Relaxed structures from a DFT study of interstitial O near the interface of amorphous HfO2 on amorphous InGaZnO4

They can include metastable forms and reference structures, such as a clean host or a free molecule. Learned potentials proposed many of the starting structures, and made any amorphous part.

A periodic cell (Ga20Hf40In20O161Zn20, charge -2), relaxed in r2SCAN:
261
Lattice="11 0 0 0 11 0 0 0 26.3517" pbc="T T T"
O 7.913 1.052 0.05
O 6.073 8.403 0.094
In 1.745 9.324 0.224
O 5.214 0.082 0.462
O 4.38 5.724 0.453
Ga 0.866 4.354 0.715
O 3.446 8.268 0.688
In 9.56 2.15 0.915
O 10.382 5.609 0.86
Zn 5.266 2.022 1.004
O 0.218 7.974 1.117
O 7.655 9.778 1.523
Zn 6.997 7.496 1.578
O 7.194 5.423 1.692
In 4.857 9.561 1.812
O 0.76 10.295 1.843
In 1.893 1.041 1.911
In 9.714 9.568 1.867
O 0.771 2.847 1.978
O 1.849 5.381 1.97
Zn 7.301 0.597 2.057
O 3.675 2.134 2.17
Ga 9.01 5.51 2.209
O 6.679 2.413 2.332
In 3.663 6.584 2.262
O 8.802 7.455 2.292
Ga 0.665 6.778 2.462
O 9.247 3.662 2.615
O 9.289 0.842 2.665
Zn 2.945 3.757 2.842
O 5.395 7.746 2.775
O 3.22 10.445 2.825
Zn 6.255 4.179 2.934
O 1.988 7.834 3.126
O 5.868 10.857 3.345
O 4.532 4.795 3.419
O 10.47 5.927 3.619
Ga 1.63 9.624 3.569
Zn 4.258 0.936 3.703
In 0.102 3.839 3.795
Zn 8.225 2.426 3.882
O 10.354 9.276 3.93
O 1.239 0.624 4.087
O 1.995 3.991 4.528
O 7.686 5.953 4.53
In 9.142 7.575 4.509
In 10.223 0.342 4.642
O 3.702 6.739 4.806
In 5.82 7.173 4.753
Ga 6.866 10.363 4.784
O 7.325 8.639 4.935
O 6.794 3.247 4.992
O 10.112 2.622 5.147
O 8.2 0.624 5.245
O 3.762 1.794 5.346
O 2.092 9.416 5.403
In 3.688 4.72 5.496
Ga 7.271 4.772 5.89
Zn 5.486 2.091 6.034
Ga 2.989 7.922 5.981
In 2.059 0.646 6.084
O 5.92 0.058 6.192
O 5.643 5.571 6.279
O 9.877 7.471 6.469
O 0.033 10.748 6.529
O 4.763 8.38 6.58
Zn 0.388 8.735 6.735
Ga 10.585 3.001 6.911
Ga 7.806 0.868 7.126
O 1.817 7.264 7.192
O 0.035 4.735 7.289
O 1.076 2.039 7.448
O 8.3 4.81 7.413
Ga 4.897 10.05 7.354
O 3.302 4.39 7.496
Ga 9.72 6.03 7.561
O 3.19 10.682 7.647
O 6.502 2.131 7.68
Zn 5.559 6.928 7.701
O 9.213 2.103 7.81
Zn 1.732 5.484 7.966
O 8.583 10.486 8.039
In 10.52 0.3 8.561
O 7.171 7.239 8.685
O 0.585 9.239 8.691
O 5.891 10.37 8.81
In 7.721 3.349 8.96
Zn 2.037 2.259 9.079
O 4.434 6.387 9.135
Ga 2.326 9.934 9.147
Ga 4.189 4.498 9.2
Zn 5.35 1.208 9.344
O 10.223 6.484 9.313
In 7.574 9.163 9.27
O 3.921 2.658 9.523
O 1.491 0.423 9.74
O 3.552 8.818 9.895
O 6.073 4.479 9.953
O 2.326 5.274 9.998
Ga 10.905 8.142 10.003
O 9.886 0.951 10.439
O 6.863 1.904 10.374
Ga 3.075 7.033 10.422
In 6.276 6.602 10.549
O 9.313 8.88 10.532
O 8.851 3.871 10.678
O 4.353 0.34 10.835
Ga 9.553 5.577 10.788
O 1.446 2.643 10.957
O 1.379 7.769 11.032
O 6.372 8.794 11.052
Ga 4.679 9.598 11.267
In 8.111 0.641 11.388
Zn 0.538 0.672 11.492
In 3.426 1.967 11.603
Ga 1.66 4.358 11.614
O 8.141 6.393 11.613
Zn 6.701 3.417 11.719
O 4.471 6.682 11.698
O 10.952 5.102 11.886
O 3.476 4.008 12.142
In 8.71 8.363 12.518
In 9.696 3.203 12.593
O 0.511 10.028 12.556
O 7.81 2.148 12.917
Ga 4.383 5.362 12.928
Ga 1.257 8.388 12.924
O 3.849 9.101 12.851
O 8.45 10.409 12.936
O 10.781 1.594 13.199
O 6.121 4.587 13.16
O 10.529 7.505 13.29
O 2.758 1.181 13.373
O 2.119 6.695 13.424
O 5.787 10.85 13.478
O 1.187 3.925 13.636
Zn 7.675 5.868 13.751
O 7.236 7.718 13.788
Zn 5.727 8.845 13.769
Zn 10.234 10.718 13.855
O 9.361 4.697 14.001
Hf 0.311 5.776 14.121
Zn 3.752 10.628 14.061
Hf 1.399 2.115 14.502
Hf 7.14 0.838 14.571
O 4.306 5.617 14.762
O 1.762 8.788 14.835
O 5.532 2.287 15.16
Hf 3.098 7.302 15.277
Hf 5.662 4.267 15.421
O 8.784 10.888 15.355
O 0.525 0.32 15.496
O 4.834 8.391 15.507
O 8.357 2.45 15.702
O 7.332 5.244 15.695
O 1.721 5.789 15.811
O 2.792 2.654 15.931
O 10.259 6.037 15.897
O 0.02 2.798 15.96
O 3.24 10.847 15.973
O 6.037 10.944 16.1
Hf 9.185 4.285 16.162
Hf 9.811 1.171 16.492
Hf 4.476 1.279 16.629
Hf 1.337 9.792 16.622
O 7.579 7.865 16.94
O 10.845 8.304 17.143
Hf 6.019 9.133 17.055
O 2.484 7.906 17.193
O 5.383 4.369 17.369
Hf 0.641 6.459 17.401
Hf 1.712 3.344 17.538
O 10.886 4.38 17.677
O 10.259 10.624 17.797
O 8.319 4.63 17.968
O 5.858 1.587 18.136
Hf 6.789 6.13 18.13
O 5.174 7.527 18.085
Hf 9.048 8.726 18.133
O 9.264 1.967 18.313
O 3.44 2.308 18.34
O 7.572 10.11 18.407
O 2.173 10.337 18.351
O 2.119 5.16 18.567
O 4.914 10.086 18.605
O 0.961 2.004 18.768
Hf 3.516 8.562 19.023
Hf 5.221 3.299 19.191
Hf 9.8 3.746 19.273
O 10.603 6.221 19.321
O 8.14 7.185 19.261
Hf 9.802 0.433 19.649
Hf 6.284 0.307 19.733
Hf 2.559 0.855 19.725
O 5.838 5.341 19.73
O 1.668 7.812 19.732
O 9.993 9.091 19.951
O 6.829 2.578 20.247
O 4.555 1.308 20.445
Hf 1.373 5.797 20.353
O 8.645 4.77 20.532
O 0.565 0.212 20.675
O 0.388 4.089 20.743
O 4.252 7.658 20.708
O 2.957 9.958 20.656
O 8.139 0.115 20.764
O 9.714 2.202 20.775
O 4.139 3.88 20.814
Hf 9.266 6.655 20.918
Hf 0.804 9.146 21.067
O 2.276 2.052 21.422
O 6 9.967 21.493
Hf 4.67 5.768 21.575
Hf 7.544 3.613 21.787
O 0.146 7.064 21.773
Hf 0.386 2.304 21.887
O 7.952 7.84 21.881
O 2.54 5.951 21.981
Hf 4.13 2.368 22.332
O 6.499 5.261 22.298
Hf 4.187 9.244 22.272
Hf 7.917 9.799 22.346
O 2.091 8.7 22.638
O 10.103 9.587 22.564
O 4.019 0.248 22.864
O 6.172 2.47 22.925
O 8.924 5.601 22.87
O 5.096 7.42 23.125
O 4.153 4.32 23.226
O 8.752 2.893 23.266
Hf 1.534 6.965 23.442
O 0.609 0.852 23.466
O 0.426 3.439 23.549
Hf 7.243 6.759 23.579
O 8.524 0.151 23.97
O 7.275 8.806 24.095
O 3.275 2.151 24.324
Hf 9.692 4.433 24.366
Hf 10.399 10.443 24.367
O 3.962 9.286 24.542
O 6.132 0.33 24.57
Hf 7.342 1.998 24.572
O 0.087 6.041 24.595
O 2.945 6.347 24.714
Hf 4.136 0.263 24.878
O 5.894 5.852 24.902
O 0.612 8.652 24.887
Hf 1.209 2.074 25.014
Hf 3.998 4.355 25.184
O 8.487 6.398 25.259
Hf 4.57 7.42 25.335
O 8.224 3.632 25.603
O 5.567 3.086 25.756
Hf 7.27 10.032 25.778
O 10.809 0.808 25.936
O 10.734 3.337 25.935
Hf 10.158 7.303 25.859
O 9.305 9.278 25.89
O 2.251 3.709 26.014
O 2.39 0.396 26.118
Zn 6.808 4.804 26.264

A periodic cell (Ga20Hf40In20O161Zn20, net moment 2 μB), relaxed in r2SCAN:
261
Lattice="11 0 0 0 11 0 0 0 26.3517" pbc="T T T"
O 7.886 1.057 0.054
O 6.064 8.418 0.091
In 1.721 9.349 0.224
O 4.362 5.745 0.443
O 5.192 0.108 0.468
Ga 0.858 4.366 0.73
O 3.431 8.296 0.678
In 9.541 2.177 0.91
O 10.371 5.627 0.882
Zn 5.227 2.053 1.001
O 0.203 7.997 1.116
O 7.627 9.798 1.53
Zn 6.981 7.519 1.588
O 7.183 5.443 1.691
In 4.837 9.584 1.816
O 0.75 10.321 1.849
In 1.884 1.065 1.924
In 9.702 9.59 1.861
Zn 7.262 0.619 2.033
O 0.748 2.864 1.996
O 1.838 5.392 1.992
O 3.663 2.165 2.201
Ga 8.997 5.53 2.236
In 3.642 6.613 2.242
O 6.655 2.439 2.334
O 8.784 7.48 2.299
Ga 0.649 6.798 2.466
O 9.256 0.86 2.643
O 9.228 3.68 2.659
O 5.37 7.769 2.784
O 3.212 10.462 2.84
Zn 2.943 3.792 2.881
Zn 6.218 4.216 2.916
O 1.98 7.851 3.131
O 4.52 4.858 3.445
O 5.863 10.895 3.361
O 10.458 5.954 3.636
Ga 1.623 9.637 3.585
Zn 4.232 0.95 3.724
In 0.1 3.865 3.82
Zn 8.163 2.447 3.866
O 10.336 9.306 3.921
O 1.241 0.625 4.106
O 7.674 5.988 4.535
In 9.133 7.614 4.525
In 10.209 0.385 4.607
O 1.999 4.006 4.574
In 5.799 7.191 4.761
Ga 6.857 10.394 4.801
O 3.676 6.78 4.89
O 6.774 3.266 5.03
O 7.304 8.667 4.96
O 8.181 0.686 5.217
O 10.207 2.624 5.21
O 3.736 1.754 5.396
O 2.09 9.43 5.438
In 3.671 4.767 5.546
Ga 7.277 4.805 5.898
In 2.036 0.625 6.119
Zn 5.441 2.147 6.069
Ga 2.993 7.963 6.074
O 5.955 0.091 6.258
O 5.639 5.586 6.297
O 9.921 7.51 6.476
O 10.992 10.731 6.489
O 4.767 8.419 6.648
Zn 0.416 8.775 6.777
Ga 10.626 3.025 6.976
Ga 7.756 0.95 7.088
O 1.837 7.362 7.347
O 0.088 4.75 7.371
O 8.35 4.842 7.392
Ga 4.893 10.097 7.395
O 3.308 4.407 7.565
Ga 9.766 6.066 7.568
O 1.012 1.91 7.652
O 6.457 2.194 7.724
Zn 5.54 6.927 7.724
O 3.181 10.71 7.717
O 9.18 2.134 7.778
O 8.498 10.545 8.018
Zn 1.763 5.541 8.063
In 10.428 0.355 8.438
O 7.207 7.185 8.646
O 0.657 9.502 8.8
O 5.832 10.333 8.916
In 7.773 3.439 8.99
O 4.487 6.378 9.221
In 7.59 9.114 9.185
Zn 2.031 2.193 9.258
Ga 4.216 4.46 9.253
O 10.305 6.645 9.291
Ga 2.427 9.989 9.281
Zn 5.497 1.287 9.372
O 3.954 2.609 9.629
O 6.075 4.421 10.008
Ga 10.933 8.305 10.024
O 3.647 8.826 10.009
O 2.379 5.322 10.077
O 2.167 0.423 10.333
O 7.103 1.912 10.317
O 10.151 0.891 10.391
O 9.19 3.918 10.456
In 6.327 6.506 10.535
Ga 3.127 7.055 10.508
O 9.296 8.987 10.512
Ga 9.683 5.654 10.735
O 1.357 2.699 11.021
O 6.526 8.647 11.025
O 4.936 0.42 11.063
O 1.392 7.875 11.07
Ga 4.943 9.604 11.15
In 8.366 0.647 11.318
Zn 0.693 0.588 11.614
Ga 1.715 4.368 11.646
O 8.211 6.362 11.579
In 3.516 1.813 11.721
O 4.511 6.722 11.821
Zn 6.52 3.06 11.904
O 0.034 5.207 11.909
O 3.475 3.931 12.202
In 9.902 3.236 12.407
In 8.591 8.403 12.446
O 0.184 9.916 12.564
O 8.086 2.17 12.853
Ga 4.452 5.266 12.902
O 4.372 9.424 12.918
O 8.011 10.429 12.897
O 5.482 1.611 12.951
Ga 1.004 8.316 12.957
O 10.743 1.519 13.176
O 6.164 4.536 13.185
O 2.525 0.957 13.333
O 10.361 7.445 13.343
O 2.004 6.714 13.46
O 1.129 3.873 13.643
Zn 7.776 5.723 13.638
O 7.257 7.569 13.783
Zn 5.64 8.379 13.804
Zn 10.041 10.724 13.861
O 9.39 4.598 13.973
Hf 0.233 5.711 14.13
Zn 3.26 10.345 14.183
Hf 7.141 1.105 14.505
Hf 1.308 2.06 14.506
O 4.261 5.618 14.726
O 1.835 8.886 14.72
O 5.502 2.365 15.25
Hf 2.982 7.206 15.285
O 8.699 10.96 15.265
O 0.452 0.298 15.52
Hf 5.645 4.337 15.45
O 4.734 8.287 15.495
O 8.211 2.432 15.682
O 7.34 5.255 15.668
O 5.908 10.887 15.722
O 1.651 5.716 15.833
O 2.726 2.579 15.916
O 10.9 2.779 15.917
O 10.191 6.011 15.907
O 3.132 10.795 16.079
Hf 9.146 4.279 16.166
Hf 9.743 1.16 16.485
Hf 4.412 1.248 16.607
Hf 1.243 9.782 16.68
O 7.505 7.891 16.908
Hf 5.963 9.194 16.993
O 10.755 8.28 17.113
O 2.372 7.903 17.156
O 5.355 4.46 17.389
Hf 0.564 6.438 17.428
Hf 1.685 3.338 17.534
O 10.85 4.353 17.664
O 10.189 10.616 17.764
O 8.281 4.648 17.965
O 5.828 1.594 18.054
Hf 6.753 6.161 18.136
O 5.129 7.592 18.055
Hf 8.975 8.741 18.114
O 9.231 1.983 18.291
O 3.413 2.324 18.323
O 7.458 10.129 18.296
O 2.027 10.307 18.404
O 4.813 10.172 18.473
O 2.079 5.152 18.562
O 0.927 1.985 18.743
Hf 3.472 8.58 19.014
Hf 5.193 3.316 19.169
O 8.12 7.212 19.247
Hf 9.767 3.761 19.281
O 10.567 6.197 19.318
Hf 9.816 0.452 19.64
Hf 6.255 0.338 19.698
Hf 2.538 0.865 19.727
O 5.818 5.374 19.736
O 1.639 7.804 19.713
O 9.973 9.132 19.909
O 6.802 2.569 20.202
O 4.535 1.323 20.41
Hf 1.356 5.795 20.362
O 8.608 4.781 20.535
O 2.963 9.971 20.629
O 8.122 0.104 20.687
O 0.553 0.23 20.693
O 0.361 4.09 20.735
O 4.229 7.676 20.678
O 9.69 2.209 20.769
O 4.135 3.89 20.801
Hf 9.239 6.661 20.931
Hf 0.775 9.153 21.048
O 2.256 2.07 21.398
O 5.977 9.992 21.439
Hf 4.654 5.787 21.578
Hf 7.5 3.607 21.771
O 0.125 7.08 21.755
Hf 0.366 2.308 21.89
O 7.92 7.86 21.858
O 2.522 5.97 21.978
Hf 4.107 2.384 22.328
O 6.485 5.265 22.299
Hf 4.172 9.263 22.26
Hf 7.895 9.818 22.32
O 10.071 9.607 22.539
O 2.071 8.721 22.61
O 4.004 0.263 22.849
O 6.145 2.465 22.904
O 8.921 5.647 22.867
O 5.08 7.434 23.101
O 4.134 4.332 23.218
O 8.707 2.93 23.258
Hf 1.513 6.993 23.446
O 0.594 0.863 23.463
O 0.396 3.449 23.545
Hf 7.228 6.775 23.573
O 8.499 0.174 23.952
O 7.257 8.825 24.072
O 3.251 2.163 24.309
Hf 9.675 4.449 24.364
Hf 10.375 10.46 24.356
O 3.947 9.301 24.525
O 6.108 0.343 24.569
Hf 7.31 2.016 24.574
O 0.07 6.059 24.595
O 2.93 6.369 24.703
Hf 4.112 0.278 24.871
O 5.877 5.874 24.893
O 0.591 8.668 24.878
Hf 1.189 2.089 25.018
Hf 3.981 4.374 25.181
O 8.468 6.397 25.263
Hf 4.553 7.441 25.33
O 8.219 3.63 25.617
O 5.553 3.1 25.745
Hf 7.25 10.042 25.766
O 10.778 0.824 25.923
O 10.725 3.363 25.939
Hf 10.139 7.313 25.864
O 9.28 9.291 25.887
O 2.242 3.72 26.021
O 2.372 0.422 26.119
Zn 6.818 4.841 26.249

A periodic cell (Ga20Hf40In20O161Zn20, charge -2), relaxed in r2SCAN:
261
Lattice="11 0 0 0 11 0 0 0 26.3517" pbc="T T T"
O 7.971 1.127 0.027
O 6.056 8.486 0.114
In 1.687 9.408 0.276
O 4.324 5.811 0.449
O 5.173 0.157 0.48
Ga 0.794 4.383 0.732
O 3.406 8.355 0.7
O 10.334 5.664 0.856
Zn 5.183 2.087 1.037
In 9.639 2.107 0.995
O 0.152 8.036 1.157
O 7.733 9.851 1.466
Zn 6.943 7.543 1.6
O 7.178 5.495 1.655
In 4.81 9.634 1.834
O 0.733 10.353 1.937
Zn 7.274 0.667 1.985
In 1.9 1.08 2.026
O 0.687 2.84 1.985
O 1.794 5.425 1.967
In 9.708 9.555 1.968
Ga 8.979 5.584 2.231
O 3.654 2.18 2.281
O 6.679 2.512 2.251
In 3.614 6.635 2.267
O 8.733 7.518 2.369
Ga 0.633 6.825 2.507
O 9.234 3.738 2.626
O 9.198 0.949 2.829
O 5.33 7.8 2.804
Zn 2.911 3.835 2.869
Zn 6.206 4.248 2.867
O 3.221 10.497 2.952
O 1.963 7.89 3.149
O 5.925 10.93 3.239
O 4.514 4.869 3.394
O 10.423 5.985 3.646
Ga 1.631 9.672 3.69
Zn 8.168 2.487 3.794
Zn 4.275 0.959 3.865
In 0.021 3.868 3.853
O 10.264 9.336 4.028
O 1.216 0.642 4.204
O 1.91 4.077 4.513
O 7.628 5.967 4.528
In 9.045 7.625 4.585
In 10.136 0.382 4.797
In 5.709 7.112 4.771
Ga 6.739 10.364 4.787
O 3.611 6.639 4.9
O 6.818 3.225 4.967
O 7.177 8.629 5.005
O 10.096 2.614 5.238
O 3.722 2.158 5.396
O 8.069 0.448 5.524
O 2.05 9.376 5.51
In 3.655 4.548 5.56
O 5.29 0.037 5.723
Ga 7.268 4.754 5.877
Zn 5.545 2.071 6.005
Ga 2.909 7.836 6.06
In 2.044 0.769 6.191
O 5.61 5.477 6.294
O 9.847 7.539 6.519
O 0.06 10.83 6.623
O 4.684 8.308 6.658
Zn 0.384 8.808 6.827
Ga 10.541 3.009 7.02
Ga 4.844 10.055 7.204
O 0.036 4.747 7.299
O 1.752 7.252 7.317
Ga 7.834 0.741 7.393
O 8.342 4.782 7.361
O 3.278 4.375 7.602
Ga 9.728 6.051 7.566
O 1.047 2.067 7.658
O 6.486 2.079 7.668
Zn 5.53 6.854 7.705
O 3.223 10.772 7.713
O 9.201 2.077 7.917
Zn 1.714 5.464 8.042
O 6.245 10.466 8.293
O 8.824 10.476 8.283
O 7.22 7.118 8.608
In 10.672 0.415 8.72
O 0.704 9.348 8.77
In 7.718 3.391 8.976
In 7.691 9.025 9.142
Zn 5.382 1.256 9.223
O 4.474 6.365 9.215
Ga 4.197 4.455 9.271
O 10.319 6.566 9.284
Ga 2.464 10.027 9.261
Zn 2.017 2.321 9.357
O 3.911 2.643 9.72
O 1.606 0.454 9.948
O 6.071 4.426 9.938
O 3.598 8.763 9.94
Ga 10.976 8.213 10.011
O 2.393 5.261 10.114
O 6.948 1.856 10.297
O 9.132 3.917 10.405
O 4.385 0.197 10.532
In 6.322 6.498 10.508
Ga 3.103 7.01 10.491
O 10.015 0.991 10.632
O 9.346 8.85 10.564
Ga 9.678 5.616 10.744
O 6.456 8.722 10.869
O 1.061 2.771 11.021
O 1.407 7.804 11.103
Ga 4.836 9.556 11.157
In 8.163 0.569 11.327
O 8.188 6.329 11.553
Zn 0.743 0.601 11.696
Ga 1.747 4.312 11.694
O 4.522 6.684 11.802
In 3.978 1.76 11.879
O 0.041 5.195 11.913
Zn 6.648 3.019 11.967
In 10.035 3.055 12.164
O 3.528 3.847 12.214
In 8.639 8.32 12.485
O 0.287 9.914 12.608
O 8.21 2.14 12.825
O 5.772 1.371 12.87
Ga 4.478 5.229 12.892
O 4.364 9.404 12.91
O 8.07 10.324 12.912
Ga 1.04 8.283 12.972
O 2.595 0.968 13.228
O 6.178 4.481 13.186
O 10.808 1.499 13.306
O 10.4 7.423 13.37
O 2.038 6.693 13.48
O 1.248 3.874 13.639
Zn 7.822 5.657 13.601
O 7.26 7.502 13.758
Zn 5.657 8.354 13.788
Zn 10 10.716 13.782
O 9.448 4.533 13.94
Hf 0.24 5.656 14.104
Zn 3.259 10.325 14.178
Hf 7.111 1.12 14.476
Hf 1.385 2.055 14.49
O 4.285 5.595 14.713
O 1.863 8.862 14.751
O 8.733 10.972 15.244
O 5.524 2.369 15.315
Hf 3.01 7.18 15.3
Hf 5.666 4.33 15.466
O 4.745 8.269 15.507
O 0.536 0.315 15.568
O 7.368 5.235 15.636
O 8.256 2.445 15.662
O 5.936 10.889 15.742
O 2.793 2.562 15.932
O 0.003 2.798 15.931
O 1.686 5.675 15.857
O 10.22 6.006 15.888
Hf 9.161 4.271 16.122
O 3.169 10.784 16.067
Hf 9.794 1.164 16.433
Hf 4.444 1.23 16.639
Hf 1.273 9.778 16.677
O 7.519 7.887 16.91
Hf 5.965 9.178 16.973
O 10.772 8.282 17.108
O 2.395 7.884 17.18
O 5.385 4.501 17.41
Hf 0.574 6.433 17.406
Hf 1.692 3.339 17.507
O 10.861 4.364 17.672
O 10.188 10.621 17.745
O 8.293 4.664 17.946
O 5.868 1.624 18.083
O 5.156 7.617 18.098
Hf 8.988 8.757 18.101
Hf 6.764 6.177 18.154
O 9.259 1.988 18.253
O 3.436 2.339 18.339
O 7.463 10.126 18.304
O 4.818 10.212 18.448
O 2.049 10.318 18.41
O 2.089 5.146 18.573
O 0.953 1.994 18.743
Hf 3.492 8.601 19.021
Hf 5.209 3.339 19.186
Hf 9.757 3.763 19.252
O 10.589 6.235 19.312
O 8.138 7.236 19.256
Hf 9.841 0.468 19.613
Hf 6.276 0.353 19.686
Hf 2.556 0.891 19.73
O 1.669 7.825 19.737
O 5.827 5.401 19.761
O 9.992 9.154 19.899
O 6.827 2.622 20.223
O 4.561 1.352 20.425
Hf 1.362 5.805 20.351
O 8.613 4.805 20.508
O 2.991 10.003 20.637
O 8.143 0.123 20.675
O 0.57 0.246 20.691
O 9.723 2.216 20.727
O 4.241 7.707 20.697
O 4.145 3.913 20.819
O 0.349 4.119 20.753
Hf 9.256 6.674 20.918
Hf 0.788 9.175 21.039
O 2.264 2.09 21.413
O 5.996 10.01 21.436
Hf 4.652 5.82 21.587
Hf 7.521 3.666 21.786
O 0.129 7.103 21.758
Hf 0.365 2.333 21.893
O 7.949 7.875 21.867
O 2.525 5.99 21.977
Hf 4.12 2.409 22.344
O 6.474 5.303 22.32
Hf 4.186 9.298 22.272
Hf 7.909 9.835 22.301
O 10.096 9.613 22.534
O 2.08 8.754 22.613
O 8.902 5.625 22.842
O 4.045 0.303 22.866
O 6.174 2.514 22.922
O 5.069 7.468 23.11
O 8.8 2.897 23.183
O 4.128 4.353 23.24
Hf 1.522 7.024 23.436
O 0.602 0.887 23.473
O 0.433 3.468 23.559
Hf 7.218 6.811 23.581
O 8.521 0.192 23.923
O 7.217 8.873 24.05
O 3.236 2.178 24.329
Hf 9.688 4.466 24.323
Hf 10.398 10.456 24.344
Hf 7.394 2.017 24.527
O 3.958 9.346 24.532
O 6.131 0.396 24.604
O 0.075 6.08 24.573
O 2.927 6.413 24.704
Hf 4.13 0.314 24.904
O 5.872 5.945 24.92
O 0.631 8.689 24.898
Hf 1.192 2.097 25.037
Hf 3.938 4.422 25.202
O 8.479 6.499 25.221
O 8.127 3.741 25.432
Hf 4.545 7.49 25.351
O 5.474 3.181 25.812
Hf 10.153 7.344 25.843
O 9.29 9.289 25.793
Hf 7.293 10.065 25.757
O 10.816 0.79 25.945
O 10.661 3.35 25.942
O 2.193 3.755 26.031
O 2.39 0.45 26.172
Zn 6.749 4.821 26.256
